Relaxed structures from a DFT study of O2 adsorbed on Rh(111) precovered with 6.0 CO per nm²

They can include metastable forms and reference structures, such as a clean host or a free molecule. Learned potentials proposed many of the starting structures, and made any amorphous part.

A slab (C6O8Rh64), relaxed in rev-vdW-DF2 with the first 32 atoms held:
78
Lattice="10.7803 0 0 -5.3901 9.336 0 0 0 22.5" pbc="T T F"
Rh 0 1.556 6
Rh 2.695 1.556 6
Rh 5.39 1.556 6
Rh 8.085 1.556 6
Rh -1.347 3.89 6
Rh 1.347 3.89 6
Rh 4.043 3.89 6
Rh 6.738 3.89 6
Rh -2.695 6.224 6
Rh 0 6.224 6
Rh 2.695 6.224 6
Rh 5.39 6.224 6
Rh -4.043 8.558 6
Rh -1.348 8.558 6
Rh 1.348 8.558 6
Rh 4.043 8.558 6
Rh 1.347 0.778 8.2
Rh 4.043 0.778 8.2
Rh 6.738 0.778 8.2
Rh 9.433 0.778 8.2
Rh 0 3.112 8.2
Rh 2.695 3.112 8.2
Rh 5.39 3.112 8.2
Rh 8.085 3.112 8.2
Rh -1.347 5.446 8.2
Rh 1.347 5.446 8.2
Rh 4.043 5.446 8.2
Rh 6.738 5.446 8.2
Rh -2.695 7.78 8.2
Rh 0 7.78 8.2
Rh 2.695 7.78 8.2
Rh 5.39 7.78 8.2
Rh 6.733 7.006 10.346
Rh 5.394 0.005 10.372
Rh 8.092 0.004 10.387
Rh 10.767 0.007 10.353
Rh -1.349 2.336 10.368
Rh 1.354 2.336 10.372
Rh 4.032 2.327 10.373
Rh 6.725 2.349 10.369
Rh 0 4.668 10.353
Rh 2.691 4.675 10.369
Rh 5.376 4.692 10.398
Rh 8.076 4.657 10.371
Rh -1.352 7.001 10.367
Rh 1.337 7.018 10.369
Rh 4.033 7.006 10.357
Rh -2.716 9.325 10.4
Rh 5.384 1.562 12.525
Rh 0.015 1.56 12.589
Rh 8.062 1.562 12.576
Rh -1.338 3.89 12.584
Rh 1.34 3.902 12.585
Rh 4.047 3.883 12.587
Rh -2.684 6.2 12.579
Rh 0 6.216 12.581
Rh 2.681 6.239 12.584
Rh 5.442 6.257 12.576
Rh -4.065 8.533 12.566
Rh 4.041 8.542 12.572
Rh -1.344 8.57 12.587
Rh 2.69 1.528 12.68
Rh 6.711 3.9 12.691
Rh 1.359 8.579 12.687
C -1.328 2.317 13.947
C 2.709 4.699 13.95
C -1.364 6.97 13.95
O 5.813 7.544 14.215
O 4.591 8.206 14.443
C 2.628 1.337 14.52
C 6.526 3.982 14.529
C 1.467 8.706 14.529
O 9.43 2.312 15.133
O 2.71 4.696 15.137
O -1.37 6.996 15.137
O 2.591 1.218 15.664
O 6.419 4.037 15.673
O 1.543 8.781 15.673

A slab (C6O8Rh64), relaxed in rev-vdW-DF2 with the first 32 atoms held:
78
Lattice="10.7803 0 0 -5.3901 9.336 0 0 0 22.5" pbc="T T F"
Rh 0 1.556 6
Rh 2.695 1.556 6
Rh 5.39 1.556 6
Rh 8.085 1.556 6
Rh -1.347 3.89 6
Rh 1.347 3.89 6
Rh 4.043 3.89 6
Rh 6.738 3.89 6
Rh -2.695 6.224 6
Rh 0 6.224 6
Rh 2.695 6.224 6
Rh 5.39 6.224 6
Rh -4.043 8.558 6
Rh -1.348 8.558 6
Rh 1.348 8.558 6
Rh 4.043 8.558 6
Rh 1.347 0.778 8.2
Rh 4.043 0.778 8.2
Rh 6.738 0.778 8.2
Rh 9.433 0.778 8.2
Rh 0 3.112 8.2
Rh 2.695 3.112 8.2
Rh 5.39 3.112 8.2
Rh 8.085 3.112 8.2
Rh -1.347 5.446 8.2
Rh 1.347 5.446 8.2
Rh 4.043 5.446 8.2
Rh 6.738 5.446 8.2
Rh -2.695 7.78 8.2
Rh 0 7.78 8.2
Rh 2.695 7.78 8.2
Rh 5.39 7.78 8.2
Rh 1.335 7.004 10.344
Rh 6.732 7.007 10.346
Rh 5.387 0.012 10.365
Rh 8.087 0.002 10.386
Rh 10.767 0.007 10.353
Rh -1.347 2.337 10.366
Rh 1.35 2.333 10.376
Rh 4.025 2.336 10.367
Rh 6.724 2.349 10.385
Rh -0.003 4.661 10.355
Rh 2.692 4.668 10.368
Rh 5.377 4.689 10.398
Rh 8.078 4.654 10.37
Rh -1.353 7.002 10.368
Rh 4.034 7.004 10.356
Rh -2.72 9.327 10.398
Rh 0.005 1.561 12.588
Rh 5.385 1.557 12.593
Rh 8.074 1.56 12.647
Rh -1.34 3.885 12.58
Rh 1.339 3.904 12.586
Rh 4.05 3.886 12.588
Rh -2.675 6.2 12.58
Rh 0.009 6.226 12.576
Rh 2.672 6.256 12.578
Rh 5.439 6.264 12.575
Rh -4.064 8.536 12.571
Rh 4.04 8.53 12.578
Rh -1.352 8.561 12.59
Rh 1.364 8.562 12.586
Rh 2.691 1.526 12.667
Rh 6.71 3.931 12.69
C 2.693 4.703 13.946
C 6.748 0.727 14.028
C -1.309 2.329 13.998
C -1.333 6.988 13.955
O 5.811 7.542 14.218
O 4.587 8.206 14.443
C 2.658 1.349 14.513
C 6.55 4.1 14.528
O 2.712 4.705 15.132
O -1.351 6.995 15.14
O 6.638 0.701 15.203
O -1.23 2.392 15.177
O 2.638 1.238 15.656
O 6.459 4.2 15.669

A slab (C6O8Rh64), relaxed in rev-vdW-DF2 with the first 32 atoms held:
78
Lattice="10.7803 0 0 -5.3901 9.336 0 0 0 22.5" pbc="T T F"
Rh 0 1.556 6
Rh 2.695 1.556 6
Rh 5.39 1.556 6
Rh 8.085 1.556 6
Rh -1.347 3.89 6
Rh 1.347 3.89 6
Rh 4.043 3.89 6
Rh 6.738 3.89 6
Rh -2.695 6.224 6
Rh 0 6.224 6
Rh 2.695 6.224 6
Rh 5.39 6.224 6
Rh -4.043 8.558 6
Rh -1.348 8.558 6
Rh 1.348 8.558 6
Rh 4.043 8.558 6
Rh 1.347 0.778 8.2
Rh 4.043 0.778 8.2
Rh 6.738 0.778 8.2
Rh 9.433 0.778 8.2
Rh 0 3.112 8.2
Rh 2.695 3.112 8.2
Rh 5.39 3.112 8.2
Rh 8.085 3.112 8.2
Rh -1.347 5.446 8.2
Rh 1.347 5.446 8.2
Rh 4.043 5.446 8.2
Rh 6.738 5.446 8.2
Rh -2.695 7.78 8.2
Rh 0 7.78 8.2
Rh 2.695 7.78 8.2
Rh 5.39 7.78 8.2
Rh -4.046 7.01 10.346
Rh 1.332 7.008 10.348
Rh 5.383 0.008 10.37
Rh 8.091 0.005 10.376
Rh 10.773 0.007 10.353
Rh -1.35 2.337 10.364
Rh 1.351 2.335 10.366
Rh 4.02 2.327 10.375
Rh 6.728 2.345 10.368
Rh -0.003 4.667 10.353
Rh 2.694 4.668 10.368
Rh 5.377 4.69 10.396
Rh 8.073 4.659 10.373
Rh -1.351 7.003 10.373
Rh 4.037 7.004 10.354
Rh -2.709 9.327 10.412
Rh 0.013 1.559 12.589
Rh 5.392 1.574 12.581
Rh 8.086 1.561 12.569
Rh -1.337 3.891 12.581
Rh 1.342 3.906 12.587
Rh 4.048 3.892 12.589
Rh -2.683 6.203 12.576
Rh 0.006 6.198 12.581
Rh 2.673 6.253 12.58
Rh 5.438 6.259 12.575
Rh -4.061 8.531 12.573
Rh 4.019 8.543 12.578
Rh 1.388 8.557 12.592
Rh 2.668 1.537 12.669
Rh 6.711 3.901 12.679
Rh -1.335 8.551 12.688
C 5.527 0.094 13.991
C -1.327 2.32 13.954
C 2.704 4.709 13.953
C -1.369 6.849 13.998
O 5.798 7.537 14.212
O 4.578 8.204 14.444
C 2.454 1.394 14.507
C 6.512 3.954 14.521
O -1.34 2.322 15.139
O 2.71 4.707 15.138
O 5.578 0.138 15.172
O -1.382 6.781 15.178
O 2.337 1.304 15.646
O 6.403 3.99 15.665

A slab (C6O8Rh64), relaxed in rev-vdW-DF2 with the first 32 atoms held:
78
Lattice="10.7803 0 0 -5.3901 9.336 0 0 0 22.5" pbc="T T F"
Rh 0 1.556 6
Rh 2.695 1.556 6
Rh 5.39 1.556 6
Rh 8.085 1.556 6
Rh -1.347 3.89 6
Rh 1.347 3.89 6
Rh 4.043 3.89 6
Rh 6.738 3.89 6
Rh -2.695 6.224 6
Rh 0 6.224 6
Rh 2.695 6.224 6
Rh 5.39 6.224 6
Rh -4.043 8.558 6
Rh -1.348 8.558 6
Rh 1.348 8.558 6
Rh 4.043 8.558 6
Rh 1.347 0.778 8.2
Rh 4.043 0.778 8.2
Rh 6.738 0.778 8.2
Rh 9.433 0.778 8.2
Rh 0 3.112 8.2
Rh 2.695 3.112 8.2
Rh 5.39 3.112 8.2
Rh 8.085 3.112 8.2
Rh -1.347 5.446 8.2
Rh 1.347 5.446 8.2
Rh 4.043 5.446 8.2
Rh 6.738 5.446 8.2
Rh -2.695 7.78 8.2
Rh 0 7.78 8.2
Rh 2.695 7.78 8.2
Rh 5.39 7.78 8.2
Rh 6.726 7.006 10.341
Rh 5.382 0.005 10.362
Rh 10.774 0.002 10.355
Rh 1.342 2.336 10.364
Rh 6.73 2.337 10.365
Rh 9.426 2.337 10.352
Rh 4.038 2.352 10.393
Rh -2.692 4.666 10.372
Rh 0.007 4.663 10.369
Rh 2.694 4.661 10.361
Rh 5.38 4.682 10.398
Rh -1.348 7.005 10.363
Rh 1.348 7.003 10.364
Rh 4.029 7.006 10.358
Rh -2.713 9.334 10.401
Rh 2.698 9.325 10.377
Rh 8.102 1.544 12.587
Rh -0.025 1.563 12.573
Rh -1.339 3.901 12.573
Rh 1.36 3.868 12.587
Rh 6.734 3.89 12.589
Rh -2.671 6.224 12.59
Rh 2.68 6.214 12.581
Rh 5.445 6.234 12.57
Rh -4.042 8.49 12.577
Rh 1.353 8.54 12.574
Rh -1.367 8.588 12.584
Rh 4.045 8.583 12.584
Rh 2.692 1.545 12.662
Rh 5.392 1.538 12.654
Rh 4.042 3.957 12.68
Rh -0.007 6.225 12.657
C 1.298 2.312 14.004
C 6.777 2.317 13.996
C -1.375 5.427 14.027
C 1.368 7.01 14.007
C 4.03 0.739 14.075
O 5.828 7.548 14.208
O 4.626 8.25 14.437
C 4.024 4.258 14.511
O 4.039 0.647 15.249
O 1.199 2.37 15.18
O 6.864 2.393 15.172
O -1.469 5.372 15.202
O 1.467 7.062 15.183
O 4.022 4.422 15.648
